Relaxed structures: BaBePH

In BaBePH, a fraction x of the P atoms was replaced by As. Every composition used one cell of 12 atoms with 3 of these sites, and the atoms and the lattice relaxed.

BaBePH (P3m1), relaxed in HSE06 (VASP):
{"group": "P3m1", "cell": {"a": 4.003, "c": 4.94}, "sites": [["Ba", "1a", 0, 0, 0.0026], ["Be", "1b", "1/3", "2/3", 0.4521], ["H", "1b", "1/3", "2/3", 0.1583], ["P", "1c", "2/3", "1/3", 0.5279]]}

BaBePH (P3m1), relaxed in PBEsol (GPAW):
{"group": "P3m1", "cell": {"a": 3.986, "c": 4.894}, "sites": [["Ba", "1a", 0, 0, 0.0025], ["Be", "1b", "1/3", "2/3", 0.4565], ["H", "1b", "1/3", "2/3", 0.1563], ["P", "1c", "2/3", "1/3", 0.5257]]}

BaBePH (P3m1), relaxed in revTPSS (VASP):
{"group": "P3m1", "cell": {"a": 4.022, "c": 4.906}, "sites": [["Ba", "1a", 0, 0, 0.0027], ["Be", "1b", "1/3", "2/3", 0.4529], ["H", "1b", "1/3", "2/3", 0.1578], ["P", "1c", "2/3", "1/3", 0.5275]]}

BaBePH (P3m1), relaxed in SCAN+rVV10 (VASP):
{"group": "P3m1", "cell": {"a": 4.004, "c": 4.952}, "sites": [["Ba", "1a", 0, 0, 0.0026], ["Be", "1b", "1/3", "2/3", 0.4516], ["H", "1b", "1/3", "2/3", 0.1595], ["P", "1c", "2/3", "1/3", 0.5272]]}

Ba3Be3AsP2H3 (R3), relaxed in PBEsol (GPAW):
{"group": "R3", "cell": {"a": 6.965, "c": 14.732}, "sites": [["As", "3a", 0, 0, 0.1761], ["Ba", "9b", 0.0033, 0.3348, 0.6679], ["Be", "9b", 0.0009, 0.6569, 0.1515], ["H", "9b", 0.0016, 0.6643, 0.0518], ["P", "3a", 0, 0, 0.5094], ["P", "3a", 0, 0, 0.8418]]}

Ba3Be3AsP2H3 (R3), relaxed in revTPSS (VASP):
{"group": "R3", "cell": {"a": 7.025, "c": 14.764}, "sites": [["As", "3a", 0, 0, 0.1766], ["Ba", "9b", 0.0035, 0.3351, 0.668], ["Be", "9b", 0.001, 0.657, 0.1504], ["H", "9b", 0.0017, 0.6638, 0.0523], ["P", "3a", 0, 0, 0.5101], ["P", "3a", 0, 0, 0.8423]]}

Ba3Be3AsP2H3 (R3), relaxed in SCAN+rVV10 (VASP):
{"group": "R3", "cell": {"a": 6.996, "c": 14.906}, "sites": [["As", "3a", 0, 0, 0.1769], ["Ba", "9b", 0.0039, 0.3353, 0.6678], ["Be", "9b", 0.0011, 0.6569, 0.1499], ["H", "9b", 0.0018, 0.6637, 0.0529], ["P", "3a", 0, 0, 0.5101], ["P", "3a", 0, 0, 0.842]]}

Ba3Be3As2PH3 (R3), relaxed in PBEsol (GPAW):
{"group": "R3", "cell": {"a": 7.029, "c": 14.771}, "sites": [["As", "3a", 0, 0, 0.177], ["As", "3a", 0, 0, 0.8427], ["Ba", "9b", 0.0017, 0.3367, 0.3351], ["Be", "9b", 0.0109, 0.6675, 0.1508], ["H", "9b", 0.0043, 0.6682, 0.0513], ["P", "3a", 0, 0, 0.5094]]}

Ba3Be3As2PH3 (R3), relaxed in revTPSS (VASP):
{"group": "R3", "cell": {"a": 7.087, "c": 14.801}, "sites": [["As", "3a", 0, 0, 0.5097], ["As", "3a", 0, 0, 0.8442], ["Ba", "9b", 0.0016, 0.337, 0.0018], ["Be", "9b", 0.0111, 0.6677, 0.8164], ["H", "9b", 0.0049, 0.6683, 0.7186], ["P", "3a", 0, 0, 0.1766]]}

BaBeAsH (P3m1), relaxed in HSE06 (VASP):
{"group": "P3m1", "cell": {"a": 4.11, "c": 4.989}, "sites": [["As", "1c", "2/3", "1/3", 0.5324], ["Ba", "1a", 0, 0, 0.0073], ["Be", "1b", "1/3", "2/3", 0.4461], ["H", "1b", "1/3", "2/3", 0.1552]]}

BaBeAsH (P3m1), relaxed in PBEsol (GPAW):
{"group": "P3m1", "cell": {"a": 4.095, "c": 4.935}, "sites": [["As", "1c", "2/3", "1/3", 0.5311], ["Ba", "1a", 0, 0, 0.0071], ["Be", "1b", "1/3", "2/3", 0.4502], ["H", "1b", "1/3", "2/3", 0.1525]]}

BaBeAsH (P3m1), relaxed in revTPSS (VASP):
{"group": "P3m1", "cell": {"a": 4.127, "c": 4.943}, "sites": [["As", "1c", "2/3", "1/3", 0.5321], ["Ba", "1a", 0, 0, 0.0073], ["Be", "1b", "1/3", "2/3", 0.4473], ["H", "1b", "1/3", "2/3", 0.1541]]}

BaBeAsH (P3m1), relaxed in SCAN+rVV10 (VASP):
{"group": "P3m1", "cell": {"a": 4.112, "c": 4.994}, "sites": [["As", "1c", "2/3", "1/3", 0.4675], ["Ba", "1a", 0, 0, 0.9946], ["Be", "1b", "1/3", "2/3", 0.5537], ["H", "1b", "1/3", "2/3", 0.8433]]}
